Relaxed surfaces of GaVO4 (Cmcm)

Miller indices refer to the conventional cell with roughly a = 5.6 Å, b = 8.2 Å, c = 6.0 Å. A slab's termination, or an adsorbate's site, needn't be the most stable one. Unless it was free, the lattice is the bulk crystal's, which may come from another functional.

A (110) slab with H2O added as an adsorbate (8 Ga, 2 H, 33 O and 8 V atoms), relaxed in r2SCAN+U with the first 14 atoms held:
51
Lattice="4.957 6.0173 0 -4.957 6.0173 0 0 0 26.0461" pbc="T T F"
O -2.371 4.517 6.208
O 2.584 4.517 6.207
V -2.591 4.516 7.763
V 2.365 4.516 7.762
O 1.427 3.124 8.248
O -3.53 5.908 8.25
O 1.426 5.907 8.249
O 1.428 9.142 8.249
O -0.927 4.516 8.626
O -0.926 10.534 8.625
Ga 0.1 3.154 9.505
Ga 0.099 5.88 9.507
Ga 0.097 9.172 9.504
Ga 0.099 11.897 9.506
O 0.818 1.511 10.339
O 0.817 7.523 10.338
O -1.577 2.795 10.489
O -1.578 6.238 10.49
O 3.381 6.216 10.467
O -1.576 8.835 10.468
O 0.675 4.517 10.797
O 0.708 10.534 10.758
V -2.447 7.542 10.995
V 2.51 7.509 10.995
V 0.637 10.534 12.533
V 0.617 4.517 12.583
O 2.461 7.476 12.784
O -2.496 7.574 12.785
O 4.735 5.825 13.036
O -0.222 9.226 13.037
O -0.251 3.214 13.097
O -0.251 5.819 13.098
O -2.636 4.517 13.208
O 2.299 4.517 13.232
Ga -1.948 2.849 14.013
Ga -1.948 6.184 14.014
Ga 3.095 6.086 14.122
Ga -1.862 8.964 14.121
O -0.917 1.524 14.948
O -0.917 7.509 14.948
O -3.307 6.109 15.272
O 1.651 8.941 15.272
O 1.702 2.891 15.352
O 1.701 6.143 15.352
O -0.961 10.535 15.439
H 0.009 10.535 15.604
V 0.748 1.51 15.782
V 0.748 7.524 15.782
H 3.525 4.517 16.29
O 0.511 1.446 17.341
O 0.511 7.589 17.341

A (110) slab with H2O added as an adsorbate (8 Ga, 2 H, 33 O and 8 V atoms), relaxed in r2SCAN+U with the first 14 atoms held:
51
Lattice="4.957 6.0173 0 -4.957 6.0173 0 0 0 26.0461" pbc="T T F"
O -2.371 4.517 6.208
O 2.584 4.517 6.207
V -2.591 4.516 7.763
V 2.365 4.516 7.762
O 1.427 3.124 8.248
O -3.53 5.908 8.25
O 1.426 5.907 8.249
O 1.428 9.142 8.249
O -0.927 4.516 8.626
O -0.926 10.534 8.625
Ga 0.1 3.154 9.505
Ga 0.099 5.88 9.507
Ga 0.097 9.172 9.504
Ga 0.099 11.897 9.506
O 0.821 1.5 10.343
O 0.829 7.535 10.348
O -1.576 2.829 10.47
O -1.569 6.21 10.462
O 3.377 6.253 10.511
O -1.574 8.804 10.509
O 0.749 4.526 10.727
O 0.655 10.524 10.801
V -2.442 7.494 11.012
V 2.512 7.562 11.015
V 0.675 4.527 12.498
V 0.599 10.517 12.583
O -2.468 7.434 12.797
O 2.466 7.626 12.82
O -0.135 3.163 12.941
O -0.204 5.821 12.989
O 4.721 5.83 13.089
O -2.691 4.48 13.191
O 2.335 4.54 13.232
O -0.262 9.223 13.167
Ga 3.03 6.207 13.979
Ga -1.962 8.827 13.989
Ga -1.714 3.021 14.114
Ga -1.82 5.957 14.227
O -0.945 1.505 14.969
O -0.92 7.476 15.002
O -1.086 4.463 15.235
O 1.689 2.891 15.284
O -3.335 6.108 15.322
O 1.67 6.159 15.288
H -0.14 4.453 15.446
O 1.644 8.976 15.41
V 0.742 1.498 15.785
V 0.686 7.451 15.829
H 1.829 9.647 16.086
O 0.525 1.524 17.349
O 0.479 7.35 17.38

A (110) slab with NH3 added as an adsorbate (8 Ga, 3 H, 1 N, 32 O and 8 V atoms), relaxed in r2SCAN+U with the first 14 atoms held:
52
Lattice="4.957 6.0173 0 -4.957 6.0173 0 0 0 26.0461" pbc="T T F"
O -2.371 4.517 6.208
O 2.584 4.517 6.207
V -2.591 4.516 7.763
V 2.365 4.516 7.762
O 1.427 3.124 8.248
O -3.53 5.908 8.25
O 1.426 5.907 8.249
O 1.428 9.142 8.249
O -0.927 4.516 8.626
O -0.926 10.534 8.625
Ga 0.1 3.154 9.505
Ga 0.099 5.88 9.507
Ga 0.097 9.172 9.504
Ga 0.099 11.897 9.506
O 0.814 1.506 10.32
O 0.813 7.526 10.341
O -1.568 2.817 10.471
O -1.583 6.217 10.466
O 3.39 6.236 10.495
O -1.585 8.824 10.462
O 0.694 4.509 10.778
O 0.688 10.53 10.798
V -2.457 7.52 10.953
V 2.516 7.541 11.007
V 0.629 4.497 12.556
V 0.634 10.5 12.581
O -2.538 7.518 12.747
O 2.476 7.577 12.777
O -0.207 3.19 13.082
O -0.255 5.796 13.061
O 4.733 5.789 13.1
O -0.252 9.202 13.077
O 2.325 4.513 13.209
O -2.645 4.494 13.258
Ga -1.942 6.15 13.968
Ga 3.009 6.206 13.985
Ga -1.933 8.887 14.003
Ga -1.778 3.036 14.342
O -0.937 7.496 14.898
O -0.891 1.44 14.973
O 1.675 2.848 15.264
O 1.662 6.074 15.255
O -3.188 6.083 15.355
O 1.631 8.851 15.36
V 0.786 1.44 15.776
H -0.025 4.578 15.784
V 0.71 7.452 15.761
N -0.967 4.187 15.874
H -1.625 4.896 16.213
H -0.909 3.506 16.635
O 0.54 1.544 17.337
O 0.442 7.354 17.317

A (110) slab with NH3 added as an adsorbate (8 Ga, 3 H, 1 N, 32 O and 8 V atoms), relaxed in r2SCAN+U with the first 14 atoms held:
52
Lattice="4.957 6.0173 0 -4.957 6.0173 0 0 0 26.0461" pbc="T T F"
O -2.371 4.517 6.208
O 2.584 4.517 6.207
V -2.591 4.516 7.763
V 2.365 4.516 7.762
O 1.427 3.124 8.248
O -3.53 5.908 8.25
O 1.426 5.907 8.249
O 1.428 9.142 8.249
O -0.927 4.516 8.626
O -0.926 10.534 8.625
Ga 0.1 3.154 9.505
Ga 0.099 5.88 9.507
Ga 0.097 9.172 9.504
Ga 0.099 11.897 9.506
O 0.827 1.515 10.345
O 0.826 7.52 10.347
O -1.572 2.79 10.509
O -1.577 6.246 10.509
O 3.388 6.214 10.474
O -1.573 8.84 10.473
O 0.719 10.541 10.747
O 0.687 4.504 10.777
V 2.517 7.501 11.02
V -2.445 7.554 11.012
V 0.663 10.557 12.522
V 0.633 4.505 12.555
O 2.494 7.454 12.811
O -2.495 7.603 12.812
O 4.773 5.848 13.043
O -0.167 5.871 13.038
O -0.168 9.234 13.019
O -0.25 3.229 13.133
O 2.267 4.495 13.2
O -2.597 4.561 13.202
Ga -1.822 6.217 13.895
Ga -1.933 2.837 13.978
Ga -1.803 9.063 14.244
Ga 3.146 5.981 14.254
O -0.921 1.523 15.01
O -0.925 7.515 14.958
O -3.162 6.014 15.341
O 1.62 6.234 15.332
O 1.725 9.051 15.303
O 1.606 2.775 15.366
N -1.133 10.522 15.382
H -0.139 10.435 15.554
H -3.166 5.122 15.733
V 0.683 1.456 15.836
V 0.75 7.63 15.778
H 3.337 4.5 16.274
O 0.511 7.669 17.34
O 0.464 1.454 17.395

A (110) slab (8 Ga, 32 O and 8 V atoms), relaxed in r2SCAN+U with the first 14 atoms held:
48
Lattice="4.957 6.0173 0 -4.957 6.0173 0 0 0 26.0461" pbc="T T F"
O -2.371 4.517 6.208
O 2.584 4.517 6.207
V -2.591 4.516 7.763
V 2.365 4.516 7.762
O 1.427 3.124 8.248
O -3.53 5.908 8.25
O 1.426 5.907 8.249
O 1.428 9.142 8.249
O -0.927 4.516 8.626
O -0.926 10.534 8.625
Ga 0.1 3.154 9.505
Ga 0.099 5.88 9.507
Ga 0.097 9.172 9.504
Ga 0.099 11.897 9.506
O 0.809 1.508 10.329
O 0.809 7.526 10.329
O -1.579 2.808 10.466
O -1.58 6.225 10.467
O 3.378 6.226 10.465
O -1.58 8.825 10.466
O 0.682 4.516 10.792
O 0.681 10.533 10.791
V -2.452 7.525 10.971
V 2.505 7.526 10.97
V 0.622 4.517 12.577
V 0.623 10.534 12.576
O -2.511 7.525 12.756
O 2.446 7.526 12.755
O -0.25 3.216 13.081
O -0.25 5.817 13.082
O 4.706 5.816 13.079
O -0.25 9.234 13.08
O -2.64 4.517 13.219
O 2.317 4.516 13.218
Ga -1.928 2.871 14.043
Ga -1.929 6.162 14.043
Ga 3.029 6.163 14.04
Ga -1.928 8.887 14.042
O -0.904 1.507 14.923
O -0.904 7.526 14.924
O 1.699 2.899 15.296
O -3.257 6.132 15.3
O 1.699 6.133 15.295
O 1.7 8.917 15.299
V 0.761 1.507 15.785
V 0.762 7.525 15.785
O 0.541 1.51 17.339
O 0.543 7.521 17.34
